Relaxed structures from a DFT study of vanadium on Hf's site in free-standing monolayer 1T-HfS2

They can include metastable forms and reference structures, such as a clean host or a free molecule. Learned potentials proposed many of the starting structures, and made any amorphous part.

A slab (Hf35S72V, net moment 1 μB), relaxed in HSE06:
108
Lattice="21.8967 0 0 -10.9484 18.9631 0 0 0 19" pbc="T T F"
S 1.728 0.993 8.098
S 5.456 1.047 8.053
S 9.119 1.048 8.064
S 12.782 1.047 8.069
S 16.452 1.039 8.074
S 20.175 0.978 8.118
S -0.006 4.203 8.061
S 3.634 4.199 8.053
S 7.295 4.212 8.055
S 10.951 4.212 8.06
S 14.606 4.21 8.061
S 18.273 4.188 8.065
S -1.82 7.366 8.073
S 1.818 7.368 8.069
S 5.467 7.373 8.062
S 9.123 7.378 8.059
S 12.777 7.378 8.061
S 16.433 7.37 8.066
S -3.648 10.536 8.071
S -0.001 10.533 8.073
S 3.647 10.537 8.071
S 7.298 10.546 8.066
S 10.949 10.546 8.06
S 14.598 10.548 8.065
S -5.48 13.705 8.073
S -1.827 13.697 8.073
S 1.826 13.697 8.076
S 5.478 13.707 8.077
S 9.127 13.732 8.074
S 12.762 13.735 8.066
S -7.314 16.856 8.064
S -3.658 16.855 8.07
S 0.001 16.854 8.073
S 3.66 16.855 8.078
S 7.315 16.864 8.085
S 10.935 16.989 8.117
Hf 3.608 0.004 9.477
Hf 7.284 0.002 9.496
Hf 10.949 0.001 9.5
Hf 14.613 0.001 9.504
Hf -1.798 3.116 9.501
Hf 1.802 3.12 9.478
Hf 5.461 3.155 9.48
Hf 9.12 3.159 9.489
Hf 12.777 3.159 9.493
Hf 16.436 3.151 9.487
Hf -3.64 6.304 9.497
Hf 0.002 6.304 9.51
Hf 3.641 6.307 9.492
Hf 7.295 6.319 9.488
Hf 10.949 6.322 9.489
Hf 14.603 6.319 9.492
Hf -5.473 9.481 9.498
Hf -1.825 9.476 9.504
Hf 1.824 9.476 9.504
Hf 5.474 9.481 9.497
Hf 9.124 9.486 9.491
Hf 12.772 9.488 9.492
Hf -3.654 12.646 9.503
Hf -0.001 12.641 9.506
Hf 3.653 12.644 9.507
Hf -7.307 12.656 9.498
Hf 7.306 12.655 9.5
Hf 10.944 12.659 9.488
Hf -9.145 15.842 9.506
Hf -5.486 15.815 9.509
Hf -1.829 15.805 9.505
Hf 1.827 15.805 9.509
Hf 5.483 15.81 9.517
Hf 9.137 15.843 9.532
Hf 7.341 18.96 9.527
V 10.952 18.953 9.487
S 0.012 1.976 10.881
S 3.636 2.099 10.916
S 7.289 2.11 10.92
S 10.948 2.111 10.925
S 14.607 2.11 10.928
S 18.26 2.108 10.937
S -1.815 5.234 10.933
S 1.822 5.236 10.925
S 5.47 5.259 10.919
S 9.122 5.268 10.92
S 12.775 5.268 10.923
S 16.428 5.26 10.924
S -3.651 8.417 10.93
S 0 8.419 10.936
S 3.651 8.417 10.928
S 7.301 8.427 10.924
S 10.949 8.431 10.922
S 14.597 8.428 10.925
S -5.485 11.595 10.93
S -1.829 11.587 10.935
S 1.825 11.586 10.936
S 5.481 11.59 10.932
S 9.129 11.596 10.926
S 12.768 11.598 10.923
S -7.323 14.776 10.935
S -3.658 14.754 10.936
S -0.002 14.751 10.937
S 3.653 14.751 10.942
S 7.312 14.762 10.947
S 10.955 14.76 10.939
S -5.502 17.923 10.926
S -1.833 17.916 10.93
S 1.829 17.915 10.934
S 5.492 17.915 10.947
S -9.232 17.988 10.882
S 9.226 17.968 10.902

A slab (Hf35S72V, net moment 3 μB), relaxed in HSE06:
108
Lattice="21.8967 0 0 -10.9484 18.9631 0 0 0 19" pbc="T T F"
S 10.949 10.538 8.047
S 1.777 1.029 8.09
S 5.462 1.046 8.065
S 9.12 1.047 8.065
S 12.776 1.048 8.066
S 16.434 1.047 8.067
S 20.118 1.03 8.091
S -0.001 4.215 8.076
S 3.634 4.21 8.068
S 7.296 4.213 8.054
S 10.949 4.211 8.055
S 14.601 4.214 8.057
S 18.261 4.211 8.071
S -1.817 7.373 8.085
S 1.815 7.372 8.082
S 5.464 7.375 8.065
S 9.121 7.375 8.051
S 12.777 7.375 8.053
S 16.432 7.375 8.069
S -3.643 10.538 8.078
S -0.001 10.535 8.084
S 3.643 10.538 8.074
S 7.293 10.541 8.059
S 14.605 10.541 8.062
S -5.47 13.705 8.075
S -1.825 13.697 8.081
S 1.823 13.697 8.08
S 5.47 13.705 8.072
S 9.121 13.713 8.057
S 12.776 13.714 8.059
S -7.299 16.859 8.068
S -3.655 16.852 8.077
S 0 16.852 8.075
S 3.654 16.852 8.076
S 7.299 16.86 8.067
S 10.949 16.917 8.089
V 0.001 -0.001 9.499
Hf 3.574 -0.001 9.503
Hf 7.272 0 9.5
Hf 10.948 0 9.5
Hf 14.625 0 9.501
Hf 18.322 0 9.504
Hf -1.787 3.096 9.51
Hf 1.786 3.096 9.508
Hf 5.453 3.148 9.48
Hf 16.443 3.149 9.482
Hf 9.117 3.156 9.487
Hf 12.78 3.156 9.488
Hf -3.636 6.298 9.509
Hf 0 6.297 9.534
Hf 3.636 6.298 9.505
Hf 7.291 6.318 9.486
Hf 10.948 6.321 9.482
Hf 14.605 6.318 9.489
Hf -5.474 9.481 9.502
Hf -1.826 9.473 9.519
Hf 1.826 9.473 9.517
Hf 5.474 9.481 9.498
Hf 9.123 9.49 9.48
Hf 12.774 9.491 9.482
Hf -3.657 12.645 9.514
Hf 0 12.642 9.516
Hf 3.657 12.645 9.511
Hf -7.312 12.665 9.495
Hf 7.313 12.665 9.491
Hf 10.948 12.667 9.469
Hf -5.495 15.815 9.523
Hf -1.831 15.807 9.513
Hf 1.831 15.807 9.513
Hf 5.494 15.814 9.522
Hf -9.16 15.867 9.5
Hf 9.158 15.868 9.499
S 0.001 2.047 10.919
S 3.651 2.104 10.937
S 7.295 2.111 10.925
S 10.948 2.111 10.926
S 14.602 2.111 10.926
S 18.247 2.104 10.94
S -1.827 5.252 10.946
S 1.829 5.252 10.945
S 5.478 5.259 10.926
S 9.124 5.267 10.918
S 12.772 5.267 10.919
S 16.418 5.259 10.929
S -3.655 8.423 10.941
S 3.656 8.422 10.937
S 7.305 8.426 10.922
S 10.948 8.428 10.914
S 14.591 8.426 10.925
S -5.483 11.588 10.934
S -1.827 11.588 10.947
S 1.828 11.588 10.945
S 5.484 11.588 10.931
S 9.131 11.59 10.916
S 12.764 11.59 10.918
S -3.651 14.749 10.947
S 3.652 14.748 10.945
S 10.948 14.746 10.929
S -7.312 14.752 10.936
S 0 14.751 10.945
S 7.312 14.751 10.933
S -9.172 17.935 10.916
S -5.485 17.917 10.938
S -1.828 17.915 10.935
S 1.827 17.915 10.935
S 5.484 17.915 10.938
S 9.172 17.934 10.916
S 0.001 8.426 10.953

A slab (Hf35S72V, charge -1, net moment 2 μB), relaxed in r2SCAN+rVV10:
108
Lattice="21.7999 0 0 -10.8999 18.8793 0 0 0 19" pbc="T T F"
S 7.264 4.193 8.046
S 10.9 4.192 8.047
S 14.537 4.193 8.047
S 9.08 7.344 8.047
S 12.72 7.344 8.047
S 10.9 10.493 8.047
S 1.768 1.02 8.078
S 5.438 1.038 8.059
S 9.08 1.04 8.06
S 12.721 1.04 8.061
S 16.363 1.038 8.06
S 20.033 1.02 8.081
S 0 4.194 8.065
S 3.618 4.19 8.058
S 18.182 4.19 8.06
S -1.808 7.341 8.076
S 1.808 7.341 8.075
S 5.441 7.344 8.06
S 16.36 7.343 8.061
S -3.627 10.492 8.075
S 0 10.489 8.082
S 3.627 10.492 8.074
S 7.261 10.496 8.06
S 14.54 10.496 8.06
S -5.447 13.643 8.076
S -1.816 13.635 8.083
S 1.817 13.635 8.083
S 5.447 13.644 8.076
S 9.081 13.651 8.06
S 12.719 13.652 8.06
S -7.268 16.782 8.066
S -3.639 16.774 8.076
S 0 16.774 8.075
S 3.639 16.774 8.076
S 7.269 16.783 8.067
S 10.9 16.84 8.082
V 0 -0.001 9.5
Hf 3.555 0 9.5
Hf 7.238 0.001 9.5
Hf 10.9 0 9.5
Hf 14.562 0 9.501
Hf 18.244 0.001 9.501
Hf -1.779 3.08 9.5
Hf 1.777 3.079 9.499
Hf 5.427 3.134 9.472
Hf 9.076 3.141 9.483
Hf 12.723 3.141 9.483
Hf 16.371 3.135 9.474
Hf -3.619 6.269 9.501
Hf 0.001 6.267 9.527
Hf 3.619 6.269 9.499
Hf 7.258 6.289 9.482
Hf 10.9 6.293 9.478
Hf 14.541 6.29 9.483
Hf -5.45 9.44 9.5
Hf -1.817 9.431 9.517
Hf 1.818 9.43 9.517
Hf 5.45 9.44 9.499
Hf 9.082 9.448 9.482
Hf 12.718 9.449 9.483
Hf -7.28 12.61 9.501
Hf -3.641 12.59 9.517
Hf 0 12.586 9.521
Hf 3.642 12.589 9.517
Hf 7.282 12.61 9.499
Hf 10.9 12.612 9.473
Hf -5.472 15.746 9.527
Hf -1.824 15.738 9.518
Hf 1.824 15.738 9.517
Hf 5.471 15.745 9.528
Hf -9.122 15.797 9.501
Hf 9.12 15.801 9.502
S 0 2.04 10.919
S 3.631 2.097 10.934
S 7.261 2.105 10.924
S 10.9 2.105 10.925
S 14.539 2.105 10.925
S 18.168 2.097 10.935
S -1.819 5.228 10.941
S 1.82 5.228 10.94
S 5.454 5.236 10.924
S 9.084 5.245 10.917
S 12.716 5.245 10.917
S 16.346 5.236 10.925
S -3.639 8.384 10.94
S 3.64 8.383 10.939
S 7.273 8.387 10.925
S 10.9 8.39 10.917
S 14.527 8.387 10.925
S -5.459 11.536 10.94
S 5.46 11.536 10.939
S 9.092 11.538 10.924
S 12.708 11.538 10.924
S -7.282 14.689 10.942
S 7.282 14.689 10.941
S 10.9 14.685 10.935
S -5.462 17.841 10.941
S -1.82 17.839 10.939
S 1.82 17.839 10.94
S 5.462 17.841 10.942
S -9.134 17.859 10.921
S 9.133 17.859 10.922
S 0 8.387 10.953
S -1.82 11.536 10.952
S 1.82 11.535 10.952
S -3.636 14.686 10.953
S 0 14.687 10.953
S 3.637 14.686 10.954

A slab (Hf35S72V, charge -1, net moment 2 μB), relaxed in HSE06:
108
Lattice="21.8967 0 0 -10.9484 18.9631 0 0 0 19" pbc="T T F"
S 1.778 1.026 8.087
S 5.463 1.044 8.062
S 9.122 1.045 8.064
S 12.775 1.046 8.064
S 16.433 1.045 8.063
S 20.119 1.026 8.087
S 0 4.216 8.069
S 3.636 4.21 8.062
S 7.297 4.213 8.051
S 10.948 4.211 8.052
S 14.6 4.212 8.052
S 18.26 4.21 8.063
S -1.816 7.374 8.079
S 1.815 7.374 8.078
S 5.466 7.377 8.064
S 9.121 7.376 8.052
S 12.775 7.376 8.052
S 16.431 7.377 8.065
S -3.644 10.539 8.078
S 0 10.536 8.084
S 3.644 10.538 8.076
S 7.293 10.541 8.064
S 10.948 10.537 8.05
S 14.604 10.541 8.065
S -5.47 13.704 8.08
S -1.824 13.695 8.085
S 1.824 13.696 8.084
S 5.47 13.705 8.079
S 9.12 13.711 8.062
S 12.776 13.711 8.063
S -3.655 16.849 8.079
S 3.655 16.849 8.079
S -7.298 16.855 8.071
S 0 16.85 8.077
S 7.298 16.855 8.071
S 10.948 16.911 8.089
V 0 0 9.498
Hf 3.573 0 9.501
Hf 7.271 0.001 9.498
Hf 10.948 0 9.502
Hf 14.625 0.001 9.498
Hf 18.322 0.001 9.501
Hf -1.787 3.094 9.5
Hf 1.786 3.095 9.5
Hf 5.452 3.148 9.474
Hf 16.443 3.149 9.476
Hf 9.116 3.156 9.483
Hf 12.779 3.156 9.484
Hf -3.635 6.297 9.499
Hf 0 6.296 9.529
Hf 3.635 6.297 9.498
Hf 7.291 6.318 9.483
Hf 10.948 6.321 9.481
Hf 14.605 6.318 9.483
Hf -5.474 9.482 9.502
Hf -1.826 9.473 9.516
Hf 1.826 9.473 9.515
Hf 5.474 9.482 9.5
Hf 9.123 9.49 9.484
Hf 12.774 9.491 9.484
Hf -3.657 12.646 9.517
Hf 0 12.642 9.52
Hf 3.657 12.645 9.515
Hf -7.312 12.666 9.5
Hf 7.313 12.666 9.498
Hf 10.948 12.667 9.471
Hf -5.495 15.815 9.529
Hf -1.832 15.808 9.516
Hf 1.831 15.808 9.516
Hf 5.494 15.815 9.529
Hf -9.162 15.868 9.503
Hf 9.159 15.87 9.503
S 0 2.052 10.913
S 3.65 2.108 10.931
S 7.294 2.114 10.921
S 10.948 2.114 10.923
S 14.602 2.113 10.922
S 18.247 2.108 10.932
S -1.829 5.254 10.938
S 1.829 5.254 10.938
S 5.477 5.261 10.92
S 9.123 5.268 10.915
S 12.773 5.268 10.916
S 16.419 5.261 10.922
S -3.655 8.421 10.936
S 0 8.427 10.949
S 3.655 8.422 10.935
S 7.305 8.425 10.923
S 10.948 8.428 10.916
S 14.591 8.424 10.923
S -5.483 11.588 10.936
S -1.827 11.587 10.948
S 1.828 11.587 10.947
S 5.483 11.588 10.935
S 9.132 11.59 10.92
S 12.764 11.59 10.92
S 3.651 14.75 10.949
S 10.948 14.747 10.932
S -7.313 14.753 10.939
S -3.65 14.75 10.95
S 0 14.753 10.947
S 7.312 14.752 10.939
S -9.172 17.938 10.915
S -5.484 17.921 10.938
S -1.828 17.918 10.935
S 1.828 17.918 10.935
S 5.483 17.921 10.938
S 9.17 17.938 10.915

A slab (Hf35S72V, charge -2, net moment 3 μB), relaxed in r2SCAN+rVV10:
108
Lattice="21.7999 0 0 -10.8999 18.8793 0 0 0 19" pbc="T T F"
S 1.796 1.036 8.041
S 20.005 1.036 8.041
S 7.262 4.193 8.045
S 10.9 4.191 8.045
S 14.538 4.193 8.043
S 9.08 7.344 8.045
S 12.72 7.344 8.045
S 10.9 10.494 8.045
S 10.9 16.806 8.042
S 5.439 1.036 8.059
S 9.08 1.038 8.061
S 12.719 1.038 8.06
S 16.361 1.036 8.058
S 0.001 4.192 8.058
S 3.618 4.192 8.059
S 18.183 4.192 8.057
S -1.805 7.341 8.078
S 1.806 7.341 8.079
S 5.44 7.345 8.061
S 16.36 7.345 8.06
S -3.625 10.493 8.078
S 0 10.489 8.089
S 3.626 10.493 8.079
S 7.259 10.496 8.062
S 14.541 10.496 8.061
S -5.445 13.645 8.079
S -1.816 13.635 8.089
S 1.816 13.634 8.089
S 5.445 13.645 8.079
S 9.078 13.65 8.059
S 12.722 13.65 8.06
S -7.269 16.783 8.06
S -3.64 16.772 8.079
S 0 16.772 8.078
S 3.64 16.772 8.078
S 7.269 16.782 8.059
V 0 0 9.5
Hf 3.51 0 9.5
Hf 7.221 0 9.502
Hf 10.9 0 9.501
Hf 14.58 0 9.5
Hf 18.289 0 9.5
Hf -1.755 3.04 9.499
Hf 1.755 3.039 9.5
Hf 5.411 3.124 9.467
Hf 9.071 3.137 9.479
Hf 12.729 3.137 9.478
Hf 16.388 3.125 9.465
Hf 0 6.247 9.534
Hf -3.61 6.253 9.5
Hf 3.61 6.253 9.501
Hf 7.252 6.287 9.479
Hf 10.9 6.293 9.475
Hf 14.547 6.287 9.478
Hf -5.45 9.44 9.501
Hf -1.818 9.424 9.524
Hf 1.819 9.424 9.525
Hf 5.45 9.44 9.502
Hf 9.081 9.455 9.479
Hf 12.718 9.456 9.479
Hf -7.29 12.627 9.502
Hf -3.647 12.592 9.525
Hf 0 12.586 9.529
Hf 3.648 12.592 9.525
Hf 7.29 12.626 9.502
Hf 10.9 12.631 9.468
Hf -1.829 15.742 9.525
Hf 1.829 15.742 9.524
Hf -9.146 15.839 9.501
Hf -5.489 15.755 9.536
Hf 5.488 15.755 9.535
Hf 9.144 15.84 9.5
S 3.63 2.096 10.942
S 7.26 2.107 10.924
S 10.9 2.107 10.925
S 14.54 2.107 10.923
S 18.169 2.096 10.941
S -1.822 5.228 10.942
S 1.821 5.228 10.943
S 5.455 5.234 10.924
S 9.084 5.244 10.914
S 12.717 5.244 10.913
S 16.345 5.233 10.922
S -3.641 8.382 10.941
S 3.641 8.382 10.942
S 7.275 8.386 10.926
S 10.9 8.39 10.914
S 14.526 8.386 10.924
S -5.46 11.534 10.942
S 5.461 11.534 10.943
S 9.095 11.538 10.925
S 12.705 11.538 10.925
S -7.283 14.687 10.944
S 7.283 14.688 10.943
S 10.9 14.687 10.943
S -5.461 17.843 10.944
S -1.819 17.841 10.942
S 1.82 17.841 10.941
S 5.461 17.843 10.942
S 0 2.072 10.958
S 0 8.385 10.958
S -1.82 11.535 10.958
S 1.82 11.535 10.958
S -3.638 14.686 10.959
S 0 14.688 10.958
S 3.638 14.687 10.958
S -9.105 17.843 10.959
S 9.105 17.843 10.958

A slab (Hf35S72V, charge -2, net moment 3 μB), relaxed in HSE06:
108
Lattice="21.8967 0 0 -10.9484 18.9631 0 0 0 19" pbc="T T F"
S 1.828 1.055 8.043
S 20.07 1.055 8.045
S 7.297 4.213 8.049
S 14.6 4.213 8.05
S 10.949 10.537 8.048
S 10.948 16.855 8.041
S 5.471 1.043 8.064
S 9.123 1.044 8.065
S 12.774 1.045 8.064
S 16.427 1.044 8.064
S 0 4.214 8.064
S 3.639 4.216 8.063
S 10.949 4.212 8.051
S 18.259 4.215 8.065
S -1.815 7.375 8.08
S 1.814 7.375 8.079
S 5.466 7.378 8.064
S 9.121 7.375 8.05
S 12.776 7.375 8.05
S 16.431 7.378 8.065
S -3.642 10.539 8.077
S 0 10.536 8.087
S 3.642 10.539 8.077
S 7.291 10.54 8.063
S 14.606 10.54 8.063
S -5.468 13.704 8.077
S -1.824 13.695 8.086
S 1.823 13.695 8.086
S 5.468 13.704 8.078
S 9.117 13.704 8.062
S 12.78 13.704 8.061
S -3.654 16.848 8.079
S 0 16.848 8.077
S 3.653 16.848 8.078
S -7.298 16.857 8.061
S 7.298 16.857 8.062
V 0 0 9.501
Hf 3.528 0 9.501
Hf 7.254 0 9.502
Hf 10.948 0 9.501
Hf 14.643 0 9.5
Hf 18.369 0 9.501
Hf -1.763 3.054 9.503
Hf 1.764 3.054 9.501
Hf 5.438 3.139 9.468
Hf 16.459 3.14 9.469
Hf 9.112 3.152 9.48
Hf 12.785 3.152 9.48
Hf -3.627 6.282 9.502
Hf 0 6.278 9.533
Hf 3.627 6.282 9.501
Hf 7.285 6.316 9.481
Hf 10.948 6.321 9.479
Hf 14.611 6.316 9.481
Hf -5.474 9.482 9.5
Hf -1.827 9.467 9.519
Hf 1.826 9.467 9.519
Hf 5.474 9.481 9.499
Hf 9.122 9.496 9.478
Hf 12.775 9.497 9.478
Hf -3.663 12.648 9.519
Hf 0 12.642 9.522
Hf 3.663 12.648 9.519
Hf -7.322 12.682 9.498
Hf 7.322 12.681 9.5
Hf 10.948 12.685 9.467
Hf -5.511 15.824 9.53
Hf -1.837 15.811 9.519
Hf 1.836 15.811 9.519
Hf 5.51 15.823 9.53
Hf -9.185 15.909 9.497
Hf 9.184 15.909 9.5
S 3.651 2.108 10.939
S 7.295 2.117 10.922
S 10.948 2.116 10.922
S 14.602 2.116 10.921
S 18.246 2.107 10.94
S -1.831 5.259 10.939
S 1.831 5.259 10.938
S 5.48 5.259 10.922
S 9.124 5.268 10.913
S 12.772 5.268 10.913
S 16.416 5.259 10.922
S -3.657 8.424 10.936
S 3.657 8.423 10.936
S 7.307 8.425 10.921
S 10.948 8.429 10.912
S 14.59 8.425 10.922
S -5.483 11.585 10.935
S -1.827 11.587 10.949
S 1.827 11.587 10.949
S 5.482 11.585 10.935
S 9.134 11.588 10.92
S 12.763 11.588 10.92
S -7.31 14.748 10.935
S 7.309 14.748 10.937
S 10.949 14.749 10.937
S -3.652 14.751 10.95
S 0 14.752 10.949
S 3.651 14.75 10.949
S -5.479 17.919 10.938
S -1.825 17.918 10.936
S 1.826 17.918 10.936
S 5.478 17.918 10.937
S 0.001 2.108 10.958
S 0 8.426 10.951
S -9.122 17.908 10.957
S 9.121 17.907 10.959

A slab (Hf35S72V, charge +2, net moment 1 μB), relaxed in HSE06:
108
Lattice="21.8967 0 0 -10.9484 18.9631 0 0 0 19" pbc="T T F"
S 9.111 1.055 8.049
S -3.654 10.527 8.043
S 0 10.526 8.041
S 3.653 10.531 8.05
S 14.592 10.544 8.05
S -5.49 13.7 8.038
S -1.828 13.698 8.03
S 1.831 13.7 8.038
S -3.661 16.869 8.037
S 0.003 16.864 8.039
S 1.696 0.993 8.107
S 5.413 1.037 8.069
S 16.487 1.031 8.09
S 12.788 1.052 8.055
S 0.003 4.175 8.11
S 3.593 4.176 8.096
S 7.28 4.207 8.061
S 10.948 4.211 8.057
S 14.616 4.204 8.064
S 18.302 4.171 8.097
S -1.823 7.353 8.061
S 1.82 7.356 8.062
S 5.465 7.366 8.06
S 9.119 7.377 8.06
S 12.776 7.376 8.058
S 16.433 7.363 8.059
S 7.302 10.545 8.058
S 10.946 10.554 8.06
S 5.488 13.708 8.057
S 9.13 13.762 8.089
S 12.759 13.756 8.069
S -7.33 16.872 8.069
S 3.668 16.867 8.054
S 7.334 16.872 8.1
S 10.941 16.99 8.09
S 20.206 0.98 8.16
V -10.878 18.898 9.199
Hf 7.305 0.013 9.478
Hf 10.952 0.005 9.483
Hf 14.606 0.013 9.493
Hf 5.454 3.16 9.49
Hf 9.119 3.165 9.489
Hf 12.778 3.163 9.489
Hf 16.442 3.151 9.496
Hf -0.007 6.334 9.495
Hf 3.655 6.318 9.489
Hf 7.298 6.319 9.494
Hf 10.948 6.321 9.486
Hf 14.598 6.316 9.491
Hf 18.242 6.308 9.496
Hf -1.828 9.483 9.478
Hf 1.825 9.483 9.48
Hf 5.471 9.482 9.494
Hf 9.125 9.483 9.493
Hf 12.768 9.483 9.49
Hf 16.423 9.475 9.487
Hf -3.648 12.639 9.463
Hf 0.001 12.642 9.46
Hf 3.648 12.642 9.476
Hf 7.302 12.634 9.484
Hf 14.593 12.628 9.477
Hf 10.941 12.657 9.488
Hf -5.458 15.795 9.453
Hf -1.821 15.804 9.462
Hf 1.821 15.806 9.473
Hf 5.458 15.803 9.484
Hf -1.785 3.159 9.607
Hf 1.782 3.186 9.619
Hf -9.084 15.802 9.558
Hf 9.076 15.818 9.607
Hf -7.287 18.933 9.553
Hf 7.319 18.934 9.591
S -9.315 18.016 10.824
S 0.009 1.919 10.869
S 3.635 2.08 10.949
S 7.286 2.101 10.917
S 10.945 2.105 10.915
S 14.603 2.106 10.926
S 5.464 5.26 10.927
S 9.12 5.266 10.922
S 12.773 5.267 10.922
S 16.426 5.263 10.928
S -3.649 8.428 10.917
S -0.004 8.433 10.919
S 3.642 8.425 10.92
S 7.295 8.431 10.922
S 10.947 8.433 10.922
S 14.598 8.433 10.917
S -5.479 11.603 10.906
S -1.829 11.596 10.9
S 1.819 11.595 10.905
S 5.474 11.599 10.917
S 9.125 11.603 10.923
S 12.772 11.604 10.916
S -7.294 14.773 10.936
S -3.657 14.755 10.896
S -0.006 14.752 10.898
S 3.646 14.753 10.913
S 10.96 14.778 10.944
S -5.495 17.895 10.933
S -1.839 17.908 10.905
S 1.826 17.91 10.912
S 9.303 17.999 10.852
S 18.255 2.098 10.97
S -1.814 5.273 10.966
S 1.811 5.276 10.97
S 7.285 14.761 10.963
S 5.48 17.898 10.956

A slab (Hf35S72V, charge +2, net moment 1 μB), relaxed in HSE06:
108
Lattice="21.8967 0 0 -10.9484 18.9631 0 0 0 19" pbc="T T F"
S 16.431 1.054 7.997
S 0.047 4.229 8.024
S 18.267 4.186 8.002
S -1.823 7.378 8.026
S 1.85 7.376 8.045
S -0.005 10.542 8.034
S 3.663 10.531 8.048
S 1.816 13.701 8.034
S 5.488 13.681 8.045
S 7.33 16.815 8.037
S 3.643 16.863 8.033
S 20.246 0.877 8.124
S 5.405 1.047 8.134
S 9.093 1.055 8.098
S 12.773 1.055 8.064
S 3.684 4.214 8.064
S 7.3 4.21 8.107
S 10.951 4.212 8.09
S 14.609 4.205 8.062
S 5.494 7.373 8.074
S 9.132 7.373 8.099
S 12.775 7.373 8.085
S 16.423 7.37 8.052
S -3.665 10.546 8.054
S 7.318 10.53 8.072
S 10.952 10.539 8.104
S 14.584 10.547 8.081
S -5.508 13.726 8.09
S -1.846 13.713 8.055
S 9.146 13.683 8.061
S 12.747 13.743 8.124
S -3.689 16.883 8.096
S -0.021 16.869 8.062
S 10.923 16.936 8.103
S -7.373 16.896 8.158
S 1.592 1.001 8.355
Hf 18.181 0.011 9.366
Hf -1.804 3.173 9.396
Hf 0 6.35 9.443
Hf 5.436 15.795 9.443
Hf 10.938 0.004 9.504
Hf 9.135 3.165 9.533
Hf 12.779 3.161 9.51
Hf 16.432 3.173 9.479
Hf 1.901 3.289 9.502
Hf -3.64 6.323 9.45
Hf 7.318 6.322 9.537
Hf 10.958 6.313 9.529
Hf 14.603 6.316 9.499
Hf 3.678 6.37 9.502
Hf -5.466 9.474 9.495
Hf -1.826 9.493 9.468
Hf 1.816 9.498 9.465
Hf 5.473 9.48 9.5
Hf 9.134 9.465 9.538
Hf 12.778 9.462 9.53
Hf -3.653 12.648 9.49
Hf -0.012 12.646 9.47
Hf 3.63 12.643 9.461
Hf 7.268 12.589 9.5
Hf 14.607 12.615 9.514
Hf 9.046 15.665 9.499
Hf -5.468 15.817 9.524
Hf -1.832 15.805 9.501
Hf 1.806 15.797 9.469
V 10.729 18.585 9.506
Hf 3.621 18.957 9.486
Hf 3.651 0.026 9.609
Hf 7.297 0.009 9.552
Hf 5.501 3.175 9.562
Hf 10.961 12.605 9.558
Hf -9.083 15.752 9.633
S 0.072 1.876 10.649
S 18.317 2.061 10.846
S 10.966 2.099 10.946
S 14.64 2.092 10.91
S -1.796 5.203 10.87
S 16.465 5.247 10.905
S 1.809 5.297 10.94
S 12.799 5.258 10.944
S -3.633 8.403 10.903
S -0.004 8.428 10.895
S 3.639 8.445 10.929
S 14.619 8.416 10.938
S -5.473 11.589 10.935
S -1.828 11.59 10.909
S 1.819 11.596 10.901
S 5.46 11.602 10.928
S -0.002 14.75 10.914
S -3.662 14.754 10.938
S 3.651 14.754 10.896
S 7.278 14.762 10.939
S -1.827 17.907 10.949
S 1.841 17.903 10.918
S 5.528 17.911 10.876
S 9.204 17.927 10.902
S -9.362 17.973 10.88
S 7.303 2.11 10.977
S 3.641 2.155 10.981
S 5.464 5.291 10.958
S 9.134 5.267 10.967
S 7.289 8.438 10.953
S 10.958 8.424 10.965
S 9.104 11.593 10.955
S 12.783 11.586 10.967
S -7.304 14.757 11.003
S 10.896 14.754 10.964
S -5.507 17.912 11.002
